Relaxed structures from a DFT study of the aqueous oxidation of the Si-Sn bond of Si(OH)3-SnH3 (a cluster model of SiGeSn) by peracetic acid; 3 further explicit waters

They can include metastable forms and fragments. Learned potentials proposed many of the starting structures.

The reactants' complex (2 C, 16 H, 9 O, 1 Si and 1 Sn atoms, singlet), relaxed in B3LYP-D4 in a continuum of water:
29
pbc="F F F"
O 0.164 -2.678 2.998
Si 0.115 -1.857 1.567
O -1.391 -1.192 1.579
O 0.287 -2.928 0.34
Sn 1.953 -0.041 1.463
O -2.073 2.173 -0.598
O -0.749 2.542 -0.991
C -0.065 1.542 -1.574
C 1.28 2.002 -2.038
O -0.513 0.417 -1.71
O -1.679 1.534 1.906
O 0.986 -1.895 -2.036
O -2.667 -1.026 -0.742
H 1.012 -3.055 3.281
H -1.91 -1.186 0.721
H 0.567 -2.578 -0.552
H 3.032 -0.301 0.15
H 1.322 1.546 1.287
H 2.911 -0.036 2.893
H -1.938 1.937 0.384
H 1.271 2.01 -3.139
H 1.523 3.003 -1.663
H 2.031 1.273 -1.704
H -0.799 1.874 2.137
H -1.565 0.554 1.885
H 1.932 -1.681 -2.043
H 0.529 -1.025 -2.021
H -3.512 -0.561 -0.641
H -2.055 -0.368 -1.139

The products' complex (2 C, 16 H, 9 O, 1 Si and 1 Sn atoms, singlet), relaxed in B3LYP-D4 in a continuum of water:
29
pbc="F F F"
O 1.941 -1.1 0.275
Si 1.207 -0.665 1.68
O 1.896 0.7 2.256
O 1.548 -1.868 2.75
Sn -2.02 -1.705 1.503
O -0.385 -0.463 1.453
O 0.238 -1.591 -1.769
C -0.522 -0.709 -2.171
C -1.93 -0.975 -2.608
O -0.174 0.563 -2.226
O 1.388 2.852 0.643
O -1.122 1.914 0.27
O 2.218 1.176 -1.397
H 1.351 -1.35 -0.48
H 1.765 1.537 1.745
H 1.275 -1.748 3.672
H -3.221 -0.684 0.868
H -2.18 -2.07 3.158
H -1.579 -3.021 0.519
H -1.08 1.681 -0.673
H -2.606 -0.616 -1.814
H -2.164 -0.413 -3.523
H -2.09 -2.049 -2.758
H 0.416 2.694 0.517
H 2.037 1.906 -0.761
H 1.495 3.787 0.875
H -0.906 1.064 0.724
H 0.782 0.741 -1.909
H 2.422 0.412 -0.819

An intermediate (2 C, 16 H, 9 O, 1 Si and 1 Sn atoms, singlet), relaxed in B3LYP-D4 in a continuum of water:
29
pbc="F F F"
O 1.546 2.45 0.85
Si 0.598 1.134 0.464
O 0.047 0.996 -1.134
O 0.427 -0.181 1.477
Sn -1.753 2.274 1.33
O -0.804 -1.399 -1.937
O -1.826 -1.464 -0.938
C -1.544 -2.336 0.057
C -2.63 -2.313 1.087
O -0.535 -3.009 0.095
O 2.035 -2.219 -0.68
O 2.166 0.317 -0.086
O 3.508 1.508 -2.01
H 1.068 3.221 1.188
H -0.761 1.495 -1.328
H -0.398 -0.22 1.98
H -2.976 2.586 0.125
H -1.673 3.815 2.145
H -2.647 1.318 2.485
H -0.39 -0.513 -1.713
H -3.568 -1.912 0.685
H -2.288 -1.663 1.909
H -2.774 -3.328 1.481
H 2.193 -2.351 -1.628
H 1.106 -2.505 -0.534
H 2.111 -0.666 -0.328
H 2.677 0.785 -0.814
H 4.165 2.134 -1.665
H 2.921 2.048 -2.564

An intermediate (2 C, 16 H, 9 O, 1 Si and 1 Sn atoms, singlet), relaxed in B3LYP-D4 in a continuum of water:
29
pbc="F F F"
O -2.479 -0.936 -2.452
Si -1.62 -0.838 -1.071
O -2.645 -0.198 0.019
O -1.08 -2.349 -0.729
Sn 1.807 -1.871 2.34
O -0.953 0.885 1.934
O -0.67 2.254 2.209
C -0.37 2.986 1.11
C -0.195 4.426 1.475
O -0.274 2.523 -0.008
O 2.027 -1.02 -1.423
O -0.284 0.121 -1.197
O 1.058 -3.158 -2.41
H -2.148 -1.478 -3.184
H -2.226 0.283 0.763
H -0.5 -2.425 0.073
H 0.395 -2.439 1.352
H 1.237 -0.145 2.161
H 2.796 -1.647 0.82
H -0.049 0.43 2.015
H 0.709 4.807 0.98
H -0.133 4.572 2.56
H -1.063 4.979 1.081
H 2.332 -1.246 -0.482
H 1.742 -1.92 -1.853
H 1.158 -0.495 -1.319
H -0.285 0.998 -0.733
H 1.493 -3.98 -2.129
H 0.219 -3.117 -1.901

A reactant or product on its own (6 H, 4 O, 1 Si and 1 Sn atoms, singlet), relaxed in B3LYP-D4 in a continuum of water:
12
pbc="F F F"
O 0.676 2.325 0.456
Si -0.164 1.049 -0.153
O -1.35 0.552 0.88
O -0.801 1.73 -1.508
O 0.757 -0.229 -0.446
Sn 0.757 -2.211 0.042
H 1.197 2.178 1.259
H -2.015 1.198 1.16
H -1.355 1.173 -2.075
H -0.713 -2.796 -0.59
H 2.155 -2.746 -0.767
H 0.858 -2.224 1.743
